Relaxed structures from a DFT study of the Si vacancy at the perfect screw dislocation in Si (Fd-3m)

They can include metastable forms and reference structures, such as a clean host or a free molecule. Learned potentials proposed many of the starting structures, and made any amorphous part.

The defect in the dipole's cell (Si575), relaxed in r2SCAN:
575
Lattice="20.3435 -18.8596 1.9249 19.8426 18.8596 -1.9245 0 0 15.3992" pbc="T T T"
Si 28.896 9.827 -0.972
Si 26.658 9.095 -0.758
Si 13.279 8.974 -0.677
Si 24.453 5.945 -0.567
Si 13.281 6.617 -0.616
Si 24.411 13.006 -0.583
Si 17.772 5.876 -0.457
Si 19.993 6.677 -0.452
Si 19.977 9.034 -0.497
Si 15.502 9.775 -0.549
Si 22.202 9.83 -0.544
Si 15.494 12.134 -0.515
Si 22.19 12.191 -0.491
Si 17.716 12.931 -0.447
Si 17.809 3.521 -0.311
Si 17.69 15.287 -0.316
Si 19.905 16.096 -0.297
Si 19.841 18.451 -0.05
Si 15.754 0.369 -0.007
Si 22.464 0.426 0.046
Si 39.046 0.382 0.007
Si 13.584 -0.445 0.063
Si 20.206 -0.385 0.054
Si 5.592 0.44 0.081
Si 28.795 0.577 0.088
Si 20.191 -2.738 0.291
Si 24.649 -3.482 0.436
Si 13.509 -2.803 0.369
Si 5.486 2.785 0.361
Si 34.529 3.478 0.365
Si 32.313 2.654 0.466
Si 11.323 -3.694 0.646
Si 26.848 -2.624 0.584
Si 7.718 3.512 0.615
Si 11.31 -6.012 0.716
Si 7.709 5.888 0.715
Si 30.039 6.704 0.816
Si 29.091 -6.578 0.925
Si 30.035 9.054 0.905
Si 29.117 -8.972 0.966
Si 9.057 -6.676 1.035
Si 9.913 9.037 0.991
Si 27.789 6.072 1.126
Si 9.921 6.667 1.063
Si 31.332 -5.873 1.207
Si 27.797 3.775 1.171
Si 12.151 9.776 1.201
Si 25.549 9.846 1.225
Si 31.299 -3.497 1.306
Si 25.544 12.211 1.292
Si 6.762 -2.664 1.377
Si 12.211 2.684 1.361
Si 25.633 2.872 1.436
Si 14.412 5.85 1.354
Si 16.637 6.646 1.442
Si 23.344 6.678 1.394
Si 16.625 9.004 1.392
Si 23.328 9.043 1.365
Si 18.848 9.802 1.429
Si 14.365 12.921 1.396
Si 4.542 -3.49 1.495
Si 33.54 -2.787 1.542
Si 14.434 3.491 1.502
Si 21.119 5.893 1.479
Si 18.835 12.158 1.472
Si 21.056 12.959 1.459
Si 10.294 -0.545 1.61
Si 18.94 2.734 1.647
Si 21.157 3.537 1.62
Si 21.024 15.315 1.6
Si 33.419 -0.442 1.808
Si 25.942 0.585 1.85
Si 2.19 0.413 1.904
Si 12.414 0.36 1.895
Si 19.031 0.385 1.93
Si 35.66 0.36 1.907
Si 16.814 -0.426 1.971
Si 6.677 -0.339 2.028
Si 23.675 -0.322 2.059
Si 19.153 -16.124 2.174
Si 21.365 -15.306 2.2
Si 21.331 -3.502 2.248
Si 16.841 -2.778 2.202
Si 35.644 2.704 2.249
Si 21.346 -12.95 2.335
Si 14.627 -3.579 2.299
Si 23.564 -2.687 2.33
Si 4.36 3.575 2.287
Si 14.661 -13.018 2.448
Si 16.885 -12.212 2.367
Si 23.565 -12.143 2.417
Si 16.881 -9.852 2.424
Si 19.104 -9.043 2.389
Si 19.105 -6.681 2.353
Si 14.638 -5.933 2.424
Si 21.329 -5.867 2.374
Si 23.564 -9.783 2.457
Si 10.156 -2.77 2.515
Si 28.475 0.598 2.53
Si 31.153 3.465 2.502
Si 12.424 -9.073 2.614
Si 25.782 -8.969 2.601
Si 12.424 -6.728 2.628
Si 25.776 -6.609 2.551
Si 8.816 2.871 2.662
Si 31.144 5.835 2.662
Si 27.95 -5.704 2.792
Si 27.889 -3.247 2.765
Si 8.713 0.564 2.935
Si 28.894 9.828 2.887
Si 7.934 -5.867 3.029
Si 28.9 2.845 2.984
Si 32.488 -6.73 3.121
Si 11.057 5.86 3.054
Si 26.672 6.708 3.13
Si 26.665 9.067 3.129
Si 7.946 -3.497 3.152
Si 30.171 -2.72 3.247
Si 11.063 3.491 3.191
Si 13.283 6.643 3.237
Si 13.271 9.007 3.173
Si 24.469 5.875 3.314
Si 15.5 9.785 3.3
Si 22.199 9.821 3.303
Si 15.487 12.143 3.33
Si 24.407 12.995 3.256
Si 34.687 -3.582 3.447
Si 24.517 3.495 3.42
Si 17.764 5.867 3.389
Si 19.987 6.668 3.393
Si 19.974 9.025 3.35
Si 22.188 12.182 3.356
Si 17.709 12.94 3.403
Si 36.906 -2.785 3.547
Si 3.391 -2.721 3.478
Si 15.576 2.701 3.483
Si 17.796 3.511 3.53
Si 17.682 15.297 3.533
Si 22.284 2.745 3.563
Si 19.897 16.103 3.557
Si 3.239 -0.38 3.818
Si 36.85 -0.431 3.772
Si 15.626 0.359 3.842
Si 32.317 0.37 3.81
Si 39.064 0.38 3.827
Si 19.822 18.455 3.82
Si 13.396 -0.454 3.941
Si 20.167 -0.408 3.871
Si 5.406 0.436 3.9
Si 22.383 0.396 3.865
Si 22.492 -16.096 4.099
Si 18.022 -15.348 4.13
Si 17.957 -3.568 4.141
Si 20.171 -2.759 4.131
Si 30.111 -0.479 4.063
Si 13.493 -2.799 4.217
Si 5.473 2.795 4.213
Si 34.499 3.482 4.231
Si 18.002 -12.99 4.272
Si 24.686 -12.93 4.343
Si 20.223 -12.181 4.269
Si 20.218 -9.823 4.317
Si 15.755 -6.725 4.337
Si 22.433 -6.657 4.329
Si 17.974 -5.924 4.269
Si 24.635 -3.5 4.336
Si 13.532 -12.247 4.418
Si 15.754 -9.084 4.364
Si 22.44 -9.017 4.367
Si 24.659 -5.86 4.445
Si 32.269 2.688 4.363
Si 26.908 -12.145 4.518
Si 13.535 -9.891 4.492
Si 26.905 -9.789 4.538
Si 11.26 -3.522 4.462
Si 7.659 3.687 4.501
Si 11.266 -5.897 4.554
Si 7.669 6.007 4.58
Si 29.114 -6.643 4.718
Si 26.718 -2.415 4.68
Si 30.007 6.619 4.659
Si 30.01 8.991 4.746
Si 29.125 -9.012 4.781
Si 9.92 9.043 4.835
Si 9.05 -6.668 4.896
Si 9.919 6.68 4.905
Si 31.372 -5.992 5.024
Si 27.794 5.818 4.992
Si 31.371 -3.669 5.091
Si 27.822 3.417 5.055
Si 12.151 9.79 5.073
Si 25.533 9.865 5.071
Si 25.53 12.22 5.145
Si 6.771 -2.697 5.197
Si 25.682 2.435 5.232
Si 12.219 2.655 5.236
Si 14.41 5.837 5.199
Si 23.336 6.67 5.23
Si 16.624 9.001 5.238
Si 23.323 9.037 5.209
Si 14.368 12.923 5.25
Si 4.549 -3.506 5.333
Si 21.11 5.89 5.324
Si 16.635 6.641 5.29
Si 18.849 9.801 5.274
Si 18.838 12.16 5.316
Si 21.061 12.963 5.303
Si 33.562 -2.801 5.371
Si 14.44 3.474 5.352
Si 21.035 15.322 5.443
Si 8.694 0.533 5.459
Si 18.926 2.73 5.487
Si 21.142 3.533 5.456
Si 33.562 -0.439 5.63
Si 25.796 -0.099 5.596
Si 6.573 -0.372 5.733
Si 19.007 0.378 5.737
Si 35.757 0.359 5.73
Si 23.469 -0.47 5.819
Si 16.806 -0.434 5.766
Si 2.189 0.412 5.801
Si 12.31 0.329 5.885
Si 19.158 -16.129 6.016
Si 21.371 -15.318 6.045
Si 16.828 -2.785 6.04
Si 14.615 -3.593 6.143
Si 21.237 -3.576 6.106
Si 35.658 2.699 6.086
Si 4.356 3.571 6.143
Si 21.348 -12.962 6.182
Si 16.872 -12.221 6.22
Si 19.086 -9.066 6.242
Si 19.073 -6.715 6.208
Si 21.287 -5.921 6.23
Si 23.436 -2.795 6.183
Si 14.648 -13.021 6.31
Si 23.568 -12.16 6.266
Si 16.866 -9.865 6.276
Si 23.559 -9.804 6.306
Si 14.627 -5.951 6.265
Si 12.399 -9.101 6.436
Si 25.786 -9.027 6.448
Si 12.403 -6.739 6.429
Si 25.778 -6.669 6.401
Si 8.825 2.757 6.369
Si 31.109 3.478 6.413
Si 27.974 -3.512 6.502
Si 10.164 -2.88 6.508
Si 31.126 5.845 6.534
Si 27.994 -5.875 6.598
Si 30.294 -0.566 6.634
Si 28.886 9.798 6.725
Si 10.275 -0.574 6.788
Si 7.916 -5.864 6.887
Si 30.228 -2.869 6.943
Si 11.041 5.855 6.897
Si 26.659 6.682 6.913
Si 26.655 9.041 6.939
Si 32.485 -6.712 7.006
Si 7.915 -3.497 7.032
Si 28.904 2.732 7.041
Si 11.034 3.485 7.014
Si 13.278 8.974 7.015
Si 24.478 5.792 7.091
Si 13.28 6.617 7.08
Si 15.5 9.776 7.148
Si 22.2 9.827 7.146
Si 24.409 13.006 7.114
Si 24.522 3.379 7.17
Si 17.768 5.874 7.239
Si 19.99 6.673 7.24
Si 19.974 9.031 7.2
Si 15.493 12.136 7.177
Si 22.188 12.19 7.206
Si 17.715 12.933 7.25
Si 34.69 -3.582 7.293
Si 3.41 -2.722 7.319
Si 15.589 2.708 7.34
Si 36.904 -2.782 7.402
Si 22.267 2.717 7.384
Si 17.803 3.519 7.38
Si 17.691 15.289 7.377
Si 19.904 16.101 7.4
Si 32.348 0.325 7.534
Si 36.835 -0.431 7.645
Si 19.835 18.454 7.637
Si 3.367 -0.378 7.674
Si 20.089 -0.424 7.705
Si 15.749 0.365 7.679
Si 22.301 0.372 7.672
Si 39.036 0.382 7.688
Si 26.659 -0.47 7.776
Si 13.58 -0.447 7.756
Si 5.594 0.44 7.781
Si 22.486 -16.094 7.959
Si 18.029 -15.346 7.972
Si 17.925 -3.573 7.996
Si 20.132 -2.77 7.988
Si 28.75 0.519 7.994
Si 18.004 -12.992 8.118
Si 20.223 -12.188 8.115
Si 17.954 -5.929 8.121
Si 13.504 -2.809 8.067
Si 5.487 2.785 8.061
Si 34.517 3.468 8.07
Si 24.687 -12.933 8.203
Si 20.213 -9.833 8.165
Si 15.743 -9.087 8.216
Si 22.435 -9.034 8.216
Si 15.736 -6.73 8.19
Si 22.424 -6.68 8.177
Si 24.634 -3.536 8.154
Si 32.298 2.648 8.185
Si 13.516 -12.235 8.274
Si 13.516 -9.871 8.342
Si 24.647 -5.887 8.285
Si 11.318 -3.704 8.345
Si 7.72 3.509 8.316
Si 26.904 -12.134 8.419
Si 26.906 -9.784 8.421
Si 11.303 -6.025 8.415
Si 26.87 -2.756 8.369
Si 7.711 5.883 8.418
Si 30.012 6.668 8.524
Si 29.14 -9.036 8.642
Si 29.137 -6.673 8.58
Si 30.019 9.027 8.606
Si 9.051 -6.698 8.732
Si 9.922 9.021 8.696
Si 27.763 5.993 8.839
Si 9.925 6.657 8.766
Si 31.352 -5.895 8.894
Si 27.749 3.672 8.903
Si 12.158 9.766 8.901
Si 25.548 9.834 8.909
Si 31.344 -3.519 8.977
Si 23.352 6.635 9.037
Si 23.333 9.012 9.031
Si 25.543 12.203 8.983
Si 6.761 -2.664 9.077
Si 12.211 2.688 9.064
Si 14.412 5.851 9.054
Si 16.637 6.646 9.141
Si 16.622 9.004 9.091
Si 18.846 9.801 9.126
Si 14.374 12.916 9.095
Si 4.54 -3.489 9.195
Si 33.575 -2.798 9.226
Si 25.576 2.752 9.185
Si 14.436 3.491 9.202
Si 21.118 5.881 9.164
Si 18.831 12.159 9.171
Si 21.052 12.961 9.153
Si 10.299 -0.546 9.313
Si 18.931 2.727 9.335
Si 21.15 3.525 9.296
Si 21.02 15.317 9.298
Si 33.463 -0.451 9.473
Si 2.186 0.414 9.598
Si 12.421 0.362 9.598
Si 18.994 0.379 9.619
Si 25.492 0.408 9.559
Si 35.69 0.36 9.586
Si 16.787 -0.432 9.668
Si 23.333 -0.405 9.664
Si 6.677 -0.338 9.729
Si 19.15 -16.126 9.868
Si 21.363 -15.311 9.897
Si 21.269 -3.551 9.941
Si 16.823 -2.785 9.906
Si 35.654 2.704 9.944
Si 21.342 -12.956 10.034
Si 14.613 -3.587 10.002
Si 23.48 -2.744 10.004
Si 4.359 3.573 9.987
Si 14.652 -13.028 10.149
Si 16.875 -12.224 10.067
Si 23.561 -12.155 10.117
Si 16.868 -9.865 10.124
Si 19.09 -9.062 10.089
Si 19.079 -6.706 10.053
Si 14.626 -5.943 10.126
Si 21.297 -5.904 10.074
Si 23.56 -9.799 10.157
Si 10.158 -2.773 10.214
Si 31.156 3.487 10.225
Si 12.41 -9.091 10.315
Si 25.78 -8.995 10.303
Si 12.412 -6.742 10.329
Si 25.784 -6.643 10.252
Si 28.045 -3.533 10.371
Si 8.817 2.87 10.364
Si 31.153 5.852 10.373
Si 28.024 -5.89 10.457
Si 28.807 0.561 10.5
Si 8.714 0.563 10.636
Si 28.893 9.834 10.584
Si 7.933 -5.872 10.724
Si 28.912 2.871 10.742
Si 32.501 -6.742 10.818
Si 7.947 -3.501 10.849
Si 11.055 5.866 10.765
Si 26.661 6.724 10.817
Si 26.662 9.078 10.819
Si 30.257 -2.785 10.934
Si 11.064 3.495 10.897
Si 13.285 6.642 10.941
Si 13.271 9.006 10.88
Si 24.407 12.994 10.947
Si 24.445 5.922 10.992
Si 19.976 9.021 11.044
Si 15.5 9.785 11.004
Si 22.203 9.81 10.978
Si 15.485 12.143 11.037
Si 22.189 12.175 11.041
Si 34.704 -3.588 11.144
Si 24.457 3.571 11.096
Si 17.768 5.865 11.087
Si 19.993 6.662 11.086
Si 17.708 12.939 11.107
Si 36.918 -2.786 11.245
Si 3.387 -2.719 11.177
Si 15.582 2.702 11.185
Si 17.803 3.508 11.23
Si 17.678 15.297 11.241
Si 22.251 2.76 11.255
Si 19.895 16.102 11.261
Si 26.782 -0.356 11.403
Si 3.233 -0.378 11.515
Si 36.871 -0.432 11.463
Si 32.512 0.364 11.523
Si 39.078 0.382 11.522
Si 19.82 18.454 11.525
Si 13.406 -0.451 11.649
Si 20.101 -0.405 11.579
Si 5.402 0.437 11.599
Si 15.64 0.361 11.557
Si 22.281 0.415 11.56
Si 22.491 -16.096 11.797
Si 18.029 -15.347 11.828
Si 17.95 -3.568 11.845
Si 20.16 -2.756 11.833
Si 30.402 -0.554 11.796
Si 13.495 -2.796 11.922
Si 5.472 2.796 11.913
Si 34.525 3.493 11.93
Si 18.005 -12.989 11.97
Si 24.685 -12.933 12.044
Si 20.225 -12.181 11.969
Si 20.217 -9.824 12.016
Si 15.752 -6.724 12.038
Si 22.435 -6.661 12.022
Si 17.97 -5.923 11.971
Si 24.637 -3.493 11.986
Si 13.54 -12.239 12.121
Si 15.756 -9.081 12.064
Si 22.44 -9.02 12.066
Si 24.657 -5.855 12.129
Si 26.855 -2.665 12.122
Si 32.306 2.689 12.055
Si 26.908 -12.151 12.222
Si 13.538 -9.885 12.193
Si 26.907 -9.797 12.244
Si 11.262 -3.52 12.163
Si 7.659 3.687 12.203
Si 11.267 -5.895 12.253
Si 7.669 6.008 12.285
Si 29.143 -6.688 12.443
Si 30.026 6.667 12.361
Si 30.024 9.028 12.448
Si 29.135 -9.043 12.497
Si 9.051 -6.663 12.593
Si 9.915 6.691 12.621
Si 9.912 9.059 12.568
Si 31.396 -6.021 12.734
Si 27.806 5.913 12.693
Si 31.41 -3.702 12.806
Si 27.812 3.547 12.763
Si 12.151 9.789 12.785
Si 25.531 9.881 12.763
Si 25.529 12.232 12.839
Si 6.771 -2.698 12.894
Si 12.223 2.657 12.939
Si 14.414 5.838 12.902
Si 23.322 6.712 12.923
Si 16.628 9 12.939
Si 23.316 9.065 12.901
Si 4.547 -3.507 13.028
Si 25.59 2.8 13.016
Si 21.11 5.9 13.028
Si 16.64 6.64 12.991
Si 18.854 9.798 12.973
Si 18.84 12.157 13.016
Si 14.365 12.922 12.963
Si 21.066 12.954 12.999
Si 33.593 -2.809 13.077
Si 14.446 3.475 13.055
Si 21.036 15.316 13.142
Si 8.693 0.533 13.159
Si 18.932 2.735 13.196
Si 21.143 3.543 13.168
Si 25.667 0.46 13.293
Si 6.571 -0.373 13.431
Si 33.674 -0.448 13.359
Si 35.835 0.364 13.449
Si 16.829 -0.425 13.496
Si 23.468 -0.369 13.478
Si 2.187 0.412 13.503
Si 19.038 0.389 13.487
Si 12.314 0.331 13.589
Si 19.164 -16.126 13.715
Si 21.375 -15.315 13.744
Si 14.627 -3.583 13.848
Si 21.293 -3.526 13.79
Si 16.842 -2.776 13.751
Si 23.506 -2.71 13.85
Si 35.679 2.705 13.786
Si 4.356 3.575 13.844
Si 21.352 -12.958 13.883
Si 16.886 -12.208 13.919
Si 19.1 -9.046 13.941
Si 19.094 -6.69 13.905
Si 21.313 -5.883 13.922
Si 14.665 -13.009 14.009
Si 23.571 -12.153 13.966
Si 16.879 -9.85 13.975
Si 23.563 -9.796 14.005
Si 14.637 -5.938 13.967
Si 12.412 -9.079 14.136
Si 25.789 -9.01 14.145
Si 12.413 -6.722 14.13
Si 25.783 -6.647 14.092
Si 8.825 2.756 14.069
Si 31.142 3.507 14.088
Si 27.999 -3.482 14.171
Si 10.165 -2.877 14.208
Si 31.149 5.873 14.225
Si 28.002 -5.847 14.288
Si 30.401 -0.572 14.285
Si 10.275 -0.572 14.487
Si 7.918 -5.857 14.585
Si 30.25 -2.867 14.637
Si 11.041 5.855 14.601
Si 26.66 6.755 14.618
Si 32.483 -6.716 14.729
Si 7.916 -3.493 14.73
Si 28.927 2.817 14.691
Si 11.033 3.485 14.715
Si 24.475 3.6 14.932
Si 34.681 -3.582 15.016
Si 3.41 -2.725 15.018
Si 15.595 2.71 15.044
Si 36.899 -2.783 15.115
Si 22.284 2.765 15.11
Si 32.409 0.331 15.224
Si 26.689 -0.338 15.279
Si 3.366 -0.38 15.375
Si 36.85 -0.432 15.379
Si 22.486 -16.092 15.66
Si 18.044 -15.336 15.673
Si 17.97 -3.548 15.696
Si 18.015 -12.981 15.818
Si 20.232 -12.175 15.815
Si 17.979 -5.906 15.821
Si 24.688 -12.927 15.904
Si 20.225 -9.818 15.864
Si 15.76 -9.069 15.915
Si 22.445 -9.011 15.914
Si 15.757 -6.711 15.889
Si 22.441 -6.652 15.87
Si 13.536 -12.214 15.971
Si 13.532 -9.85 16.04
Si 24.66 -5.844 15.972
Si 26.903 -12.122 16.119
Si 26.902 -9.768 16.121
